Relaxed surfaces of TiFeMnSi (F-43m)

Miller indices refer to the conventional cell with roughly a = 5.7 Å. A slab's termination, or an adsorbate's site, needn't be the most stable one. Unless it was free, the lattice is the bulk crystal's, which may come from another functional.

A (111) slab (4 Fe, 4 Mn, 4 Si and 4 Ti atoms, net moment 7.1 μB), relaxed in r2SCAN with the first 6 atoms held:
16
Lattice="4.0257 0 0 -2.0129 3.4864 0 0 0 27.0262" pbc="T T F"
Si 2.013 1.162 11.459
Fe 0 0 12.28
Ti 0 2.324 13.102
Mn 2.013 1.162 13.924
Si 0 0 14.746
Fe 0 2.324 15.567
Mn 0 0 7.305
Si 0 2.324 8.314
Fe 2.013 1.162 8.813
Ti 0 0 9.858
Mn 0 2.324 10.623
Ti 2.013 1.162 16.325
Mn 0 0 17.324
Si 0 2.324 18.059
Fe 2.013 1.162 18.724
Ti 0 0 19.688

A (100) slab (4 Fe, 4 Mn, 4 Si and 4 Ti atoms, net moment 8.7 μB), relaxed in r2SCAN with the first 8 atoms held:
16
Lattice="4.0257 0 0 0 4.0257 0 0 0 24.6631" pbc="T T F"
Si 0 0 10.197
Ti 2.013 2.013 10.197
Fe 2.013 0 11.62
Mn 0 2.013 11.62
Ti 0 0 13.043
Si 2.013 2.013 13.043
Mn 2.013 0 14.467
Fe 0 2.013 14.467
Ti 0 0 7.321
Si 2.013 2.013 7.471
Mn 2.013 0 8.691
Fe 0 2.013 8.737
Si 0 0 15.828
Ti 2.013 2.013 15.879
Fe 2.013 0 17.453
Mn 0 2.013 17.643

A (110) slab (6 Fe, 6 Mn, 6 Si and 6 Ti atoms, net moment 13.1 μB), relaxed in r2SCAN:
24
Lattice="4.0257 0 0 0 5.6932 0 0 0 24.7643" pbc="T T F"
Ti 0 0.089 7.216
Mn 2.013 4.25 7.176
Fe 2.013 1.48 7.432
Si 0 2.842 7.359
Mn 0 1.369 9.294
Fe 0 4.284 9.303
Ti 2.013 2.887 9.404
Si 2.013 5.647 9.412
Fe 2.013 1.412 11.341
Si 0 2.84 11.401
Mn 2.013 4.252 11.378
Ti 0 5.654 11.409
Mn 0 1.405 13.387
Ti 2.013 2.808 13.355
Fe 0 4.259 13.423
Si 2.013 5.686 13.363
Ti 0 0.041 15.361
Si 0 2.8 15.353
Fe 2.013 1.438 15.462
Mn 2.013 4.215 15.47
Fe 0 4.326 17.332
Si 2.013 5.689 17.405
Ti 2.013 2.935 17.549
Mn 0 1.403 17.588

A (331) slab (8 Fe, 8 Mn, 8 Si and 8 Ti atoms, net moment 17.7 μB), relaxed in r2SCAN with the first 12 atoms held:
32
Lattice="4.0257 0 0 2.0129 8.7739 0 0 0 24.8224" pbc="T T F"
Fe 2.013 7.85 10.615
Ti 4.026 6.465 10.942
Mn 2.013 5.08 11.268
Si 4.026 3.694 11.595
Fe 2.013 2.309 11.921
Ti 4.026 0.924 12.248
Mn 4.026 8.312 12.574
Si 2.013 6.927 12.901
Fe 4.026 5.541 13.228
Ti 2.013 4.156 13.554
Mn 4.026 2.771 13.881
Si 2.013 1.385 14.207
Mn 2.013 4.266 7.32
Si 4.026 2.713 7.794
Fe 2.013 1.399 7.963
Mn 4.026 7.035 8.113
Ti 2.013 8.77 8.366
Fe 4.026 4.629 9.202
Si 2.013 5.97 9.159
Ti 2.013 3.206 9.666
Mn 4.026 1.787 9.945
Si 2.013 0.437 10.309
Fe 4.026 0.045 14.595
Ti 4.026 7.448 14.809
Mn 2.013 5.969 15.295
Si 4.026 4.624 15.475
Fe 2.013 3.267 15.774
Ti 4.026 2.008 16.211
Mn 2.013 0.499 16.732
Si 2.013 7.84 16.803
Fe 4.026 6.527 17.004
Ti 2.013 4.986 17.443

A (210) slab (18 Fe, 18 Mn, 18 Si and 18 Ti atoms, net moment 40.1 μB), relaxed in r2SCAN:
72
Lattice="5.6932 0 0 0 12.7304 0 0 0 26.1574" pbc="T T F"
Ti 5.631 0.432 7.291
Si 2.844 0.13 7.374
Mn 4.231 4.967 7.71
Mn 1.351 10.92 7.734
Fe 1.43 4.625 8.028
Fe 4.313 10.985 7.966
Ti 5.616 8.902 8.387
Ti 2.806 2.637 8.521
Si 2.833 9.028 8.559
Si 0.008 2.696 8.703
Mn 1.517 6.976 9.016
Fe 1.398 0.691 9.194
Mn 4.293 0.729 9.19
Fe 4.204 7.095 9.233
Si 0.043 11.527 9.928
Ti 2.817 11.512 9.891
Si 2.869 5.059 10.002
Ti 5.665 5.095 9.966
Fe 1.402 9.545 10.43
Mn 4.329 9.524 10.409
Mn 1.459 3.191 10.495
Fe 4.257 3.175 10.51
Ti 0.025 1.298 11.2
Si 2.854 1.289 11.21
Si 0.03 7.614 11.203
Ti 2.831 7.615 11.203
Fe 1.428 5.735 11.814
Mn 4.28 5.735 11.826
Mn 1.436 12.1 11.777
Fe 4.278 12.081 11.751
Ti 0.032 10.192 12.44
Si 2.844 10.197 12.431
Si 0.007 3.811 12.472
Ti 2.864 3.813 12.476
Fe 1.432 1.91 13.079
Mn 4.285 1.91 13.079
Mn 1.437 8.275 13.079
Fe 4.271 8.275 13.079
Si 0.007 0.008 13.686
Ti 2.864 0.007 13.681
Ti 0.032 6.357 13.717
Si 2.844 6.353 13.727
Fe 1.428 10.815 14.343
Mn 4.28 10.814 14.331
Mn 1.436 4.45 14.38
Fe 4.278 4.469 14.406
Si 2.854 2.531 14.947
Ti 0.025 2.521 14.957
Si 0.03 8.935 14.954
Ti 2.831 8.935 14.954
Fe 4.257 0.644 15.648
Mn 1.459 0.628 15.662
Fe 1.402 7.004 15.727
Mn 4.329 7.025 15.748
Si 0.043 5.022 16.23
Si 2.869 11.491 16.155
Ti 5.665 11.454 16.191
Ti 2.817 5.037 16.266
Fe 4.204 9.454 16.924
Fe 1.398 3.129 16.964
Mn 4.293 3.09 16.967
Mn 1.517 9.573 17.141
Si 0.008 1.123 17.455
Ti 2.806 1.182 17.636
Si 2.833 7.521 17.598
Ti 5.616 7.648 17.771
Fe 1.43 11.924 18.129
Fe 4.313 5.565 18.191
Mn 1.351 5.63 18.424
Mn 4.231 11.582 18.448
Si 2.844 3.689 18.783
Ti 5.631 3.387 18.866
